Relaxed structures: In0.0625Ga0.9375N/In0.25Al0.1875Ga0.5625N on GaN(0001)

Each layer is strained to the substrate's lattice, and an alloy is one quasirandom cell.

A superlattice of the two layers (Al5Ga35In8N48), relaxed in r2SCAN:
96
Lattice="6.364 0 0 -3.182 5.5114 0 0 0 31.7673" pbc="T T T"
N -0.011 3.772 0.472
N 1.658 0.842 0.57
N 4.685 0.843 0.58
N 3.171 3.661 0.83
In -0.009 1.847 1.318
Ga 3.171 1.783 1.31
Ga -1.564 4.586 1.317
Ga 1.543 4.585 1.319
N 3.174 1.803 3.277
N -1.578 4.583 3.281
N 1.563 4.582 3.282
N -0.008 1.827 3.433
Ga 3.175 3.658 3.895
Ga 1.598 0.896 3.977
Ga 4.751 0.896 3.977
Ga -0.008 3.676 3.993
N 1.592 0.908 5.92
N 4.763 0.908 5.919
N -0.004 3.673 5.93
N 3.178 3.667 5.859
Ga 3.178 1.842 6.546
Ga -1.607 4.581 6.549
Ga 1.6 4.581 6.548
Ga -0.004 1.828 6.555
N 0 1.835 8.516
N 3.182 1.851 8.488
N -1.604 4.588 8.49
N 1.605 4.588 8.49
Ga 1.609 0.911 9.131
Ga 4.757 0.911 9.131
Ga 0.001 3.693 9.12
Ga 3.183 3.673 9.169
N 0.005 3.792 11.048
N 1.694 0.871 11.062
N 4.68 0.872 11.064
N 3.187 3.678 11.136
In 0.006 1.848 11.786
Ga 3.187 1.833 11.787
Ga -1.572 4.604 11.766
Ga 1.583 4.603 11.766
N -1.568 4.604 13.732
N 1.589 4.603 13.731
N 3.19 1.842 13.768
N 0.012 1.858 13.884
Ga 1.594 0.913 14.436
Ga 4.791 0.915 14.427
Ga 3.193 3.706 14.379
Ga 0.01 3.697 14.452
N 3.196 3.807 16.32
N 1.478 0.897 16.372
N 4.913 0.899 16.355
N 0.011 3.646 16.414
Al 0.009 1.838 17.041
Ga -1.575 4.613 17.043
Ga 1.6 4.62 17.026
In 3.201 1.854 17.051
N 0.004 1.88 18.993
N -1.467 4.628 18.996
N 1.494 4.639 18.962
N 3.21 1.761 19.135
Al 0.03 3.696 19.629
Ga 1.603 0.925 19.678
Ga 4.786 0.902 19.724
In 3.179 3.718 19.803
N 0.159 3.756 21.516
N 1.691 0.968 21.602
N 4.705 0.817 21.705
N 3.078 3.647 21.918
Ga 3.188 1.806 22.426
In 0.013 1.865 22.407
Al 1.567 4.59 22.406
In -1.515 4.598 22.468
N 1.543 4.59 24.34
N 3.166 1.816 24.431
N -0.01 1.849 24.526
N -1.583 4.591 24.58
Ga 1.568 0.923 25.149
Ga 4.768 0.894 25.089
Ga 3.141 3.683 25.056
Ga 0.01 3.673 25.17
N 4.893 0.882 27.033
N 3.153 3.787 27.005
N 1.449 0.899 27.075
N -0.004 3.625 27.12
Al -0.017 1.825 27.75
In 3.18 1.837 27.749
Ga -1.606 4.6 27.704
Ga 1.574 4.604 27.73
N -0.017 1.87 29.699
N -1.492 4.617 29.654
N 1.464 4.622 29.67
N 3.172 1.748 29.834
Al -0.015 3.691 30.328
Ga 1.577 0.892 30.386
Ga 4.762 0.894 30.403
In 3.171 3.713 30.483

A superlattice of the two layers (Al5Ga35In8N48), relaxed in r2SCAN:
96
Lattice="6.364 0 0 -3.182 5.5114 0 0 0 31.7673" pbc="T T T"
N 3.154 1.805 0.638
N 1.539 4.581 0.582
N -0.02 1.83 0.793
N -1.604 4.582 0.823
Ga 4.734 0.889 1.331
Ga 3.129 3.652 1.301
Ga 1.581 0.916 1.39
Ga -0.002 3.67 1.395
N 1.576 0.914 3.326
N 4.748 0.9 3.286
N -0.009 3.664 3.328
N 3.148 3.657 3.261
Ga 3.167 1.834 3.942
Ga -1.622 4.575 3.926
Ga 1.582 4.581 3.949
Ga -0.024 1.822 3.953
N -0.016 1.826 5.911
N 3.173 1.839 5.882
N -1.616 4.576 5.873
N 1.59 4.581 5.887
Ga 1.595 0.898 6.517
Ga 4.745 0.901 6.532
Ga -0.014 3.684 6.519
Ga 3.172 3.665 6.555
N 1.683 0.858 8.448
N 4.674 0.859 8.46
N 3.179 3.668 8.519
N -0.005 3.778 8.45
In -0.001 1.832 9.188
Ga 3.177 1.823 9.164
Ga -1.586 4.592 9.161
Ga 1.58 4.59 9.161
N 3.186 1.833 11.133
N -1.584 4.593 11.129
N 1.594 4.591 11.129
N 0.008 1.836 11.292
Ga 1.609 0.908 11.829
Ga 4.768 0.909 11.818
Ga 0.005 3.689 11.823
Ga 3.189 3.675 11.789
N 1.601 0.917 13.774
N 4.788 0.92 13.755
N 0.01 3.679 13.762
N 3.196 3.68 13.755
Ga 0.007 1.842 14.421
Ga 3.201 1.831 14.388
Ga -1.569 4.596 14.418
Ga 1.596 4.603 14.395
N 3.213 1.749 16.306
N 1.498 4.631 16.319
N 0.006 1.88 16.406
N -1.462 4.618 16.357
Ga 1.629 0.926 16.987
Ga 4.768 0.904 17.035
Al 0.035 3.701 16.993
In 3.183 3.674 17.103
N 1.721 0.988 18.911
N 0.165 3.767 18.865
N 4.702 0.832 19.018
N 3.087 3.653 19.222
In 0.026 1.865 19.715
Al 1.58 4.602 19.723
Ga 3.201 1.821 19.763
In -1.514 4.616 19.781
N 1.562 4.601 21.656
N 3.18 1.829 21.759
N 0.008 1.858 21.838
N -1.569 4.603 21.895
Ga 4.785 0.905 22.403
Ga 3.157 3.697 22.38
Ga 1.581 0.932 22.474
Ga 0.024 3.683 22.482
N 4.912 0.893 24.341
N 3.172 3.799 24.327
N 1.468 0.908 24.402
N 0.011 3.635 24.435
Ga -1.588 4.609 25.036
Ga 1.591 4.619 25.042
Al -0.004 1.834 25.065
In 3.205 1.848 25.063
N -0.013 1.876 27.009
N -1.478 4.624 26.995
N 1.48 4.639 26.975
N 3.2 1.756 27.147
Al 0.015 3.693 27.642
Ga 1.589 0.92 27.683
Ga 4.775 0.898 27.743
In 3.169 3.717 27.805
N 0.142 3.749 29.533
N 1.672 0.963 29.607
N 4.696 0.811 29.718
N 3.063 3.643 29.916
Ga 3.174 1.801 30.418
In 0 1.858 30.433
Al 1.556 4.584 30.415
In -1.535 4.594 30.477
